Relaxed surfaces of Hf4BN2 (Cmcm)

Miller indices refer to the conventional cell with roughly a = 3.3 Å, b = 10.6 Å, c = 11.1 Å. A slab's termination, or an adsorbate's site, needn't be the most stable one. Unless it was free, the lattice is the bulk crystal's, which may come from another functional.

A (023) slab (16 B, 64 Hf and 32 N atoms), relaxed in r2SCAN:
112
Lattice="6.5525 0 0 1.6381 19.2859 0 0 0 27.049" pbc="T T F"
Hf 1.639 16.248 7.764
Hf 3.199 18.915 7.832
Hf 6.631 18.916 7.832
Hf 3.276 2.309 7.999
Hf 6.553 2.367 8.031
Hf 3.275 5.584 8.448
Hf 6.551 5.596 8.448
N 1.638 7.016 8.64
N 4.913 7.014 8.637
N 3.24 16.945 8.856
N 6.591 16.942 8.856
N 3.277 0.409 9.061
N 6.553 0.455 9.129
B 1.644 3.64 9.099
B 4.909 3.642 9.099
Hf 3.276 8.581 9.206
Hf 6.552 8.587 9.204
N 1.636 10.145 9.18
N 4.915 10.154 9.178
Hf 3.281 11.723 9.526
Hf 6.546 11.724 9.525
B 1.637 13.529 9.492
B 4.913 13.435 9.649
Hf 3.295 15.028 10.123
Hf 6.533 15.028 10.121
Hf 4.914 17.769 10.124
Hf 1.638 17.865 10.27
Hf 1.649 1.263 10.475
Hf 4.905 1.265 10.475
Hf 3.276 3.89 10.872
Hf 6.553 3.889 10.873
Hf 1.638 6.564 10.919
Hf 4.913 6.564 10.918
Hf 1.638 9.905 11.418
Hf 4.913 9.902 11.418
N 3.275 11.442 11.694
N 6.553 11.44 11.692
B 3.275 8.063 11.795
B 6.553 8.062 11.8
N 3.276 1.967 11.948
N 6.553 1.975 11.949
Hf 1.639 13.019 11.979
Hf 4.912 13.006 11.991
B 3.283 17.979 12.145
N 1.637 4.764 12.168
N 4.916 4.764 12.169
B 6.548 17.971 12.159
N 3.277 14.584 12.276
N 6.552 14.582 12.271
Hf 1.639 16.116 12.614
Hf 4.914 16.131 12.598
Hf 3.28 0.116 13.125
Hf 6.551 0.119 13.131
Hf 1.638 2.824 13.242
Hf 4.915 2.823 13.242
Hf 3.276 5.533 13.524
Hf 6.552 5.533 13.524
Hf 1.638 8.244 13.807
Hf 4.915 8.242 13.807
Hf 6.554 10.947 13.918
Hf 3.273 10.95 13.924
Hf 6.551 14.237 14.435
Hf 3.276 14.222 14.451
N 1.639 15.77 14.778
N 4.913 15.769 14.773
N 1.637 6.302 14.88
N 4.915 6.303 14.881
B 1.642 12.382 14.89
B 4.908 12.374 14.904
N 3.277 9.1 15.101
N 6.552 9.091 15.1
Hf 3.278 17.347 15.058
Hf 6.551 17.333 15.07
B 6.552 3.004 15.249
B 3.277 3.003 15.254
N 1.638 18.912 15.357
N 4.916 18.911 15.355
Hf 1.64 1.164 15.631
Hf 4.914 1.162 15.631
Hf 1.639 4.503 16.131
Hf 4.914 4.502 16.13
Hf 3.276 7.176 16.177
Hf 6.552 7.177 16.176
Hf 1.648 9.801 16.574
Hf 4.904 9.803 16.573
Hf 6.553 12.488 16.779
Hf 3.276 12.583 16.925
Hf 1.658 15.324 16.928
Hf 4.896 15.324 16.926
B 3.278 16.917 17.4
Hf 1.644 18.628 17.524
Hf 4.909 18.63 17.523
B 6.553 16.824 17.557
Hf 3.277 2.485 17.843
Hf 6.553 2.48 17.845
N 1.638 0.912 17.871
N 4.916 0.921 17.869
B 4.908 7.427 17.95
N 6.552 10.612 17.92
B 1.644 7.425 17.95
N 3.275 10.657 17.988
N 1.599 13.41 18.193
N 4.951 13.408 18.193
N 1.64 4.052 18.412
N 4.914 4.05 18.409
Hf 3.277 5.482 18.601
Hf 6.554 5.47 18.601
Hf 6.552 8.699 19.018
Hf 3.276 8.757 19.05
Hf 1.56 11.437 19.217
Hf 4.992 11.437 19.217
Hf 6.551 14.104 19.285

A (023) slab with Hf3 beyond the crystal's formula (8 B, 35 Hf and 16 N atoms), relaxed in r2SCAN:
59
Lattice="3.2762 0 0 1.6381 19.2859 0 0 0 27.6925" pbc="T T F"
Hf 1.638 18.018 7.639
Hf 1.638 1.156 7.946
Hf 3.276 3.913 8.136
Hf 1.638 6.674 8.317
Hf 1.638 9.911 8.773
N 3.276 11.335 8.96
N 3.276 2.064 9.282
N 1.638 4.78 9.421
B 3.276 7.935 9.432
Hf 1.638 12.886 9.529
N 3.276 14.469 9.504
B 3.276 17.938 9.484
Hf 1.638 15.988 9.774
Hf 3.276 0.137 10.436
Hf 1.638 2.881 10.552
Hf 3.276 5.64 10.78
Hf 1.638 8.231 11.198
Hf 3.276 10.902 11.248
Hf 3.276 14.242 11.736
N 1.638 15.791 12.003
B 1.638 12.396 12.13
N 1.638 6.299 12.27
Hf 3.276 17.343 12.287
N 3.276 9.095 12.498
B 3.276 2.983 12.556
N 1.638 18.892 12.579
Hf 1.638 1.153 12.946
Hf 1.638 4.44 13.463
Hf 3.276 7.155 13.561
Hf 1.638 9.869 13.846
Hf 3.276 12.583 14.131
Hf 1.638 15.298 14.23
Hf 1.638 18.585 14.746
N 1.638 0.847 15.113
B 3.276 16.756 15.137
N 3.276 10.643 15.194
Hf 3.276 2.395 15.405
N 1.638 13.44 15.422
B 1.638 7.343 15.562
N 1.638 3.948 15.69
Hf 3.276 5.497 15.957
Hf 3.276 8.837 16.445
Hf 1.638 11.508 16.494
Hf 3.276 14.098 16.912
Hf 1.638 16.858 17.14
Hf 1.638 0.316 17.256
Hf 1.638 3.75 17.918
B 3.276 1.801 18.208
N 3.276 5.27 18.189
Hf 1.638 6.852 18.163
B 3.276 11.804 18.26
N 1.638 14.959 18.271
N 3.276 17.675 18.411
N 3.276 8.404 18.733
Hf 1.638 9.827 18.919
Hf 1.638 13.064 19.375
Hf 3.276 15.826 19.556
Hf 1.638 18.583 19.746
Hf 1.638 1.721 20.053

A (023) slab with Hf16N8 beyond the crystal's formula (12 B, 64 Hf and 32 N atoms), relaxed in r2SCAN:
108
Lattice="3.2762 0 0 0 38.5719 0 0 0 27.049" pbc="T T F"
Hf 0 35.55 7.611
Hf 1.638 38.213 7.753
Hf 0 2.408 7.932
Hf 0 18.835 7.938
Hf 1.638 21.581 8.001
Hf 0 5.651 8.439
Hf 1.638 24.879 8.427
N 1.638 7.078 8.645
N 0 26.309 8.618
N 1.638 36.289 8.877
N 0 0.494 9.032
B 1.638 3.655 9.069
N 0 17.061 9.094
N 1.638 19.683 9.142
B 0 22.878 9.083
Hf 0 8.612 9.238
N 1.638 10.277 9.219
Hf 1.638 27.862 9.189
N 0 29.546 9.159
Hf 1.638 30.929 9.565
Hf 0 11.642 9.652
Hf 1.638 34.324 10.035
Hf 0 15.147 10.13
Hf 0 37.108 10.15
Hf 1.638 17.797 10.285
Hf 1.638 1.351 10.38
Hf 0 20.619 10.455
Hf 0 3.938 10.829
Hf 1.638 23.205 10.849
Hf 1.638 6.615 10.938
Hf 0 25.877 10.911
Hf 0 29.151 11.416
Hf 1.638 9.893 11.494
N 1.638 30.689 11.706
N 0 11.431 11.802
N 0 1.981 11.865
B 0 8.024 11.927
N 1.638 21.272 11.933
B 1.638 27.305 11.871
Hf 0 32.245 12.066
N 1.638 4.79 12.157
Hf 1.638 12.979 12.159
N 0 24.061 12.161
N 1.638 33.812 12.186
B 1.638 37.169 12.215
N 0 14.545 12.257
B 0 17.879 12.378
Hf 0 35.344 12.556
Hf 1.638 16.064 12.654
Hf 0 0.113 13.049
Hf 1.638 2.833 13.171
Hf 1.638 19.417 13.151
Hf 0 22.122 13.218
Hf 0 5.533 13.524
Hf 1.638 24.819 13.524
Hf 0 27.517 13.831
Hf 1.638 8.234 13.878
Hf 1.638 30.221 13.898
Hf 0 10.954 14
Hf 1.638 33.574 14.395
Hf 0 14.295 14.493
B 0 31.759 14.671
B 1.638 12.469 14.834
N 0 35.094 14.792
N 1.638 6.276 14.892
N 1.638 15.826 14.863
N 0 25.578 14.888
Hf 1.638 36.66 14.89
Hf 0 17.393 14.983
B 0 3.043 15.122
N 1.638 28.367 15.116
N 0 9.085 15.184
B 1.638 22.333 15.178
N 0 38.207 15.247
N 1.638 18.949 15.343
Hf 1.638 1.173 15.555
Hf 0 20.487 15.633
Hf 1.638 4.451 16.111
Hf 0 23.761 16.138
Hf 0 7.129 16.22
Hf 1.638 26.433 16.2
Hf 0 29.02 16.594
Hf 1.638 9.716 16.669
Hf 1.638 31.841 16.763
Hf 0 12.531 16.899
Hf 0 34.491 16.919
Hf 1.638 15.314 17.014
Hf 0 37.997 17.397
Hf 1.638 18.709 17.484
N 1.638 0.789 17.83
Hf 0 2.454 17.811
N 0 20.092 17.89
Hf 1.638 21.777 17.86
N 1.638 29.955 17.907
B 1.638 7.412 17.98
N 0 10.572 18.017
B 0 26.761 17.966
N 0 32.577 17.955
N 1.638 13.349 18.172
N 1.638 3.988 18.404
N 0 23.33 18.431
Hf 0 5.415 18.61
Hf 1.638 24.76 18.622
Hf 1.638 28.057 19.048
Hf 0 8.658 19.116
Hf 0 30.804 19.111
Hf 1.638 11.426 19.296
Hf 0 14.089 19.438

A (023) slab with BHf3 beyond the crystal's formula (8 B, 31 Hf and 14 N atoms), relaxed in r2SCAN:
53
Lattice="3.2762 0 0 1.6381 19.2859 0 0 0 26.4055" pbc="T T F"
Hf 3.276 4.015 7.616
Hf 1.638 6.656 7.685
Hf 1.639 9.916 8.111
N 3.276 11.34 8.306
N 1.638 4.829 8.831
B 3.276 7.984 8.767
Hf 1.638 12.906 8.882
N 3.276 14.471 8.859
Hf 1.638 16.022 9.223
B 3.277 17.746 9.348
Hf 3.276 0.018 9.727
Hf 1.638 2.943 9.963
Hf 3.276 5.639 10.165
Hf 1.638 8.246 10.548
Hf 3.276 10.903 10.585
Hf 3.276 14.212 11.098
N 1.638 15.757 11.384
B 1.638 12.378 11.483
N 1.638 6.333 11.639
Hf 3.276 17.332 11.67
N 3.276 9.111 11.847
B 3.276 3.006 11.89
N 1.638 18.916 11.94
Hf 1.638 1.169 12.267
Hf 1.638 4.464 12.81
Hf 3.276 7.17 12.917
Hf 1.638 9.869 13.203
Hf 3.276 12.568 13.489
Hf 1.638 15.275 13.596
Hf 1.638 18.569 14.139
N 1.638 0.822 14.465
B 3.276 16.732 14.515
N 3.276 10.627 14.559
Hf 3.276 2.407 14.735
N 1.638 13.406 14.766
B 1.638 7.36 14.922
N 1.638 3.982 15.021
Hf 3.276 5.526 15.307
Hf 3.276 8.836 15.821
Hf 1.638 11.493 15.857
Hf 3.276 14.099 16.24
Hf 1.638 16.796 16.443
Hf 1.638 0.434 16.679
B 3.276 1.992 17.058
Hf 1.638 3.717 17.182
N 3.276 5.268 17.547
Hf 1.638 6.832 17.524
B 3.276 11.755 17.638
N 1.638 14.909 17.574
N 3.276 8.398 18.099
Hf 1.638 9.823 18.294
Hf 1.638 13.083 18.72
Hf 3.276 15.723 18.79

A (023) slab with Hf11N4 beyond the crystal's formula (6 B, 35 Hf and 16 N atoms), relaxed in r2SCAN:
57
Lattice="3.2762 0 0 1.6381 19.2859 0 0 0 28.2195" pbc="T T F"
Hf 3.276 5.95 7.51
N 1.638 7.268 7.684
Hf 3.276 8.756 8.333
N 1.638 10.389 8.341
Hf 3.276 11.753 8.767
Hf 1.638 17.711 9.131
Hf 3.276 14.965 9.221
Hf 1.638 1.01 9.677
Hf 3.276 3.911 9.863
Hf 1.638 6.659 9.995
Hf 1.638 9.954 10.602
N 3.276 1.934 10.931
N 3.276 11.468 10.927
B 3.276 8.06 11.032
B 3.276 18.003 10.956
N 1.638 4.728 11.142
Hf 1.638 13.019 11.23
N 3.276 14.611 11.371
Hf 1.638 16.116 11.662
Hf 3.276 0.048 12.136
Hf 1.638 2.794 12.214
Hf 3.276 5.585 12.504
Hf 1.638 8.257 12.95
Hf 3.276 10.981 13.104
Hf 3.276 14.313 13.563
N 1.638 6.289 13.949
N 1.638 15.805 13.871
B 1.638 12.449 14.034
Hf 3.276 17.344 14.11
B 3.276 2.954 14.186
N 3.276 9.114 14.271
N 1.638 18.883 14.349
Hf 1.638 1.089 14.657
Hf 1.638 4.422 15.115
Hf 3.276 7.145 15.27
Hf 1.638 9.818 15.716
Hf 3.276 12.609 16.005
Hf 1.638 15.355 16.084
Hf 1.638 18.573 16.557
N 1.638 0.791 16.848
Hf 3.276 2.384 16.989
N 3.276 10.674 17.077
B 1.638 7.343 17.187
N 1.638 3.934 17.293
N 1.638 13.469 17.288
B 3.276 16.685 17.263
Hf 3.276 5.449 17.618
Hf 3.276 8.744 18.224
Hf 1.638 11.492 18.356
Hf 3.276 14.392 18.542
Hf 1.638 0.438 18.998
Hf 1.638 16.978 19.088
Hf 1.638 3.649 19.453
N 3.276 5.013 19.878
Hf 1.638 6.646 19.886
N 3.276 8.134 20.536
Hf 1.638 9.453 20.71

A (023) slab with Hf16 beyond the crystal's formula (12 B, 64 Hf and 24 N atoms), relaxed in r2SCAN:
100
Lattice="3.2762 0 0 0 38.5719 0 0 0 27.049" pbc="T T F"
Hf 0 38.542 7.787
Hf 0 3.081 8.244
Hf 1.638 22.464 8.217
Hf 1.638 9.092 8.575
Hf 1.638 25.479 8.638
Hf 0 28.358 8.62
Hf 0 6.314 8.681
Hf 0 11.658 9.129
Hf 1.638 30.922 9.1
Hf 0 33.763 9.238
Hf 1.638 14.484 9.255
Hf 0 17.238 9.442
Hf 1.638 36.607 9.415
Hf 0 20.512 9.924
Hf 1.638 1.26 9.99
N 1.638 21.998 10.303
N 0 2.812 10.418
B 0 9.367 10.39
N 1.638 12.599 10.397
N 0 31.908 10.374
B 1.638 28.58 10.527
N 1.638 34.606 10.531
B 0 37.864 10.543
Hf 1.638 4.34 10.628
N 0 15.346 10.561
B 1.638 18.45 10.591
Hf 0 23.548 10.645
N 0 5.962 10.815
N 1.638 25.173 10.777
Hf 1.638 7.482 11.098
Hf 0 26.689 11.051
Hf 1.638 10.685 11.584
Hf 0 29.987 11.563
Hf 1.638 32.718 11.648
Hf 0 13.438 11.665
Hf 1.638 16.23 11.912
Hf 0 35.549 11.852
Hf 0 18.856 12.345
Hf 1.638 38.178 12.375
Hf 0 2.321 12.534
Hf 1.638 21.555 12.472
Hf 1.638 24.888 12.943
Hf 0 5.649 12.972
N 1.638 7.153 13.295
N 0 26.398 13.262
N 1.638 36.197 13.334
B 1.638 3.824 13.408
N 0 16.908 13.363
B 0 23.039 13.387
Hf 1.638 27.958 13.437
Hf 0 8.673 13.612
B 0 32.806 13.641
N 0 0.433 13.715
B 1.638 13.591 13.662
N 1.638 19.722 13.686
N 1.638 10.232 13.787
N 0 29.477 13.754
Hf 0 11.742 14.106
Hf 1.638 30.981 14.077
Hf 1.638 34.309 14.515
Hf 0 15.075 14.577
Hf 1.638 17.774 14.704
Hf 0 37.024 14.674
Hf 0 20.401 15.137
Hf 1.638 1.081 15.197
Hf 0 3.912 15.401
Hf 1.638 23.192 15.384
Hf 1.638 6.644 15.486
Hf 0 25.945 15.465
Hf 1.638 9.941 15.998
Hf 0 29.148 15.951
N 1.638 30.668 16.234
N 0 11.457 16.272
Hf 1.638 13.082 16.404
Hf 0 32.29 16.421
N 0 2.024 16.518
B 0 8.05 16.521
B 0 18.181 16.458
N 1.638 21.284 16.488
B 1.638 37.338 16.506
N 1.638 33.819 16.631
N 1.638 4.722 16.675
N 0 14.633 16.746
N 0 24.031 16.652
B 1.638 27.263 16.659
Hf 1.638 16.118 17.125
Hf 0 35.371 17.058
Hf 0 0.023 17.634
Hf 1.638 19.392 17.607
Hf 1.638 2.867 17.811
Hf 0 22.146 17.794
Hf 0 5.709 17.949
Hf 1.638 24.972 17.92
Hf 1.638 8.272 18.429
Hf 0 11.151 18.411
Hf 1.638 30.316 18.368
Hf 0 27.538 18.474
Hf 0 14.166 18.832
Hf 1.638 33.549 18.805
Hf 1.638 36.66 19.262
